Relaxed surfaces of CaPbS2 (R-3m)

Miller indices refer to the conventional cell with roughly a = 4.1 Å, c = 20.2 Å. A slab's termination, or an adsorbate's site, needn't be the most stable one. Unless it was free, the lattice is the bulk crystal's, which may come from another functional.

A (10-14) slab (5 Ca, 5 Pb and 10 S atoms), relaxed in r2SCAN+rVV10:
20
Lattice="4.0966 0 0 0 8.2785 0 0 0 26.7928" pbc="T T F"
Pb 2.048 2.031 7.62
S 0 4.301 7.598
S 0 8.209 7.634
Ca 2.048 6.246 7.69
Ca 0 0.008 10.446
S 2.048 1.983 10.407
Pb 0 4.194 10.4
S 2.048 6.308 10.445
S 0 0.071 13.269
Ca 2.048 2.027 13.396
Pb 2.048 6.166 13.396
S 0 3.983 13.524
Ca 0 4.046 16.346
S 2.048 6.025 16.347
S 2.048 2.072 16.386
Pb 0 8.139 16.393
Ca 2.048 6.087 19.103
Pb 2.048 2.023 19.172
S 0 4.124 19.158
S 0 8.031 19.195

A (0001) slab (4 Ca, 4 Pb and 8 S atoms), relaxed in r2SCAN+rVV10:
16
Lattice="4.0966 0 0 0 7.0954 0 0 0 28.608" pbc="T T F"
Pb 0 0.208 7.895
S 2.048 6.049 9.256
S 0 2.289 9.4
Ca 0 4.692 10.845
Ca 2.048 1.222 10.96
S 2.048 3.616 12.468
S 0 7.031 12.511
Pb 0 2.378 14.349
Pb 2.048 5.9 14.259
S 2.048 1.247 16.097
S 0 4.662 16.14
Ca 0 7.056 17.648
Ca 2.048 3.586 17.763
S 2.048 5.989 19.208
S 0 2.229 19.352
Pb 2.048 0.975 20.713

A (10-17) slab (14 Ca, 14 Pb and 28 S atoms), relaxed in r2SCAN+rVV10:
56
Lattice="8.1931 0 0 -2.0483 10.7091 0 0 0 30.7751" pbc="T T F"
Pb -0.01 6.034 7.714
S 1.936 4.33 8.203
S 6.259 4.303 8.205
Ca 4.089 2.597 8.728
Ca 0.015 2.458 8.817
S 2.107 0.626 9.207
S 6.107 0.595 9.212
Pb 6.05 9.193 9.829
Pb 2.1 9.266 9.802
S -0.015 7.089 10.324
S 4.113 7.215 10.439
Ca 6.108 5.247 10.847
Ca 2.088 5.261 10.841
S -0.003 3.318 11.444
S 4.101 3.328 11.382
Pb 2.057 1.279 11.926
Pb 6.141 1.303 11.973
S 2.036 9.834 12.526
S 6.156 9.844 12.52
Ca 0 7.916 13.088
Ca 4.097 7.934 13.106
S 2.043 6.013 13.594
S 6.151 6.019 13.62
Pb 0.011 3.967 14.3
Pb 4.086 3.964 14.319
S 2.054 1.913 15.016
S 6.14 1.896 14.978
Ca 0.007 0.004 15.389
Ca 2.042 10.705 15.386
S -0.005 8.796 15.759
S 4.101 8.813 15.797
Pb 2.037 6.742 16.475
Pb 6.156 6.745 16.457
S 0.005 4.696 17.181
S 4.091 4.69 17.156
Ca 2.048 2.793 17.687
Ca 6.145 2.776 17.669
S 0.012 0.875 18.249
S 4.086 0.865 18.255
Pb -0.009 9.43 18.849
Pb 4.1 9.406 18.802
S 2.051 7.391 19.331
S 6.141 7.381 19.393
Ca -0.04 5.448 19.934
Ca 4.133 5.462 19.928
S 6.128 3.494 20.336
S 2.063 3.62 20.451
Pb 4.191 1.516 20.946
Pb -0.052 1.443 20.973
S -0.058 10.083 21.569
S 4.134 10.114 21.563
Ca 6.153 8.112 22.047
Ca 2.034 8.251 21.958
S 0.112 6.379 22.572
S 3.982 6.406 22.57
Pb 2.059 4.675 23.061

A (10-11) slab (8 Ca, 8 Pb and 16 S atoms), relaxed in r2SCAN+rVV10:
32
Lattice="7.1939 0 0 2.3328 7.854 0 0 0 29.0007" pbc="T T F"
Pb 5.188 4.9 7.655
S 6.169 2.559 8.418
S 7.31 6.262 8.448
Ca 7.132 0.065 9.299
Ca 1.164 3.892 9.433
S 3.533 5.398 9.906
S 2.265 1.43 10.146
Pb 4.759 2.779 10.93
Pb 5.965 6.843 10.936
S 6.099 0.317 11.819
S 7.27 4.258 11.924
Ca 1.197 1.778 12.76
Ca 2.363 5.711 12.766
S 3.452 3.266 13.645
S 4.597 7.164 13.669
Pb 4.747 0.727 14.53
Pb 5.946 4.643 14.471
S 8.429 6.06 15.331
S 7.241 2.105 15.356
Ca 2.302 3.593 16.24
Ca 3.469 7.513 16.234
S 3.423 1.113 17.077
S 4.594 5.054 17.182
Pb 5.934 2.592 18.071
Pb 7.061 6.382 18.065
S 1.234 3.941 18.855
S 9.493 7.827 19.095
Ca 2.335 1.478 19.567
Ca 3.561 5.306 19.701
S 4.524 2.812 20.583
S 5.716 6.963 20.552
Pb 5.505 0.471 21.345
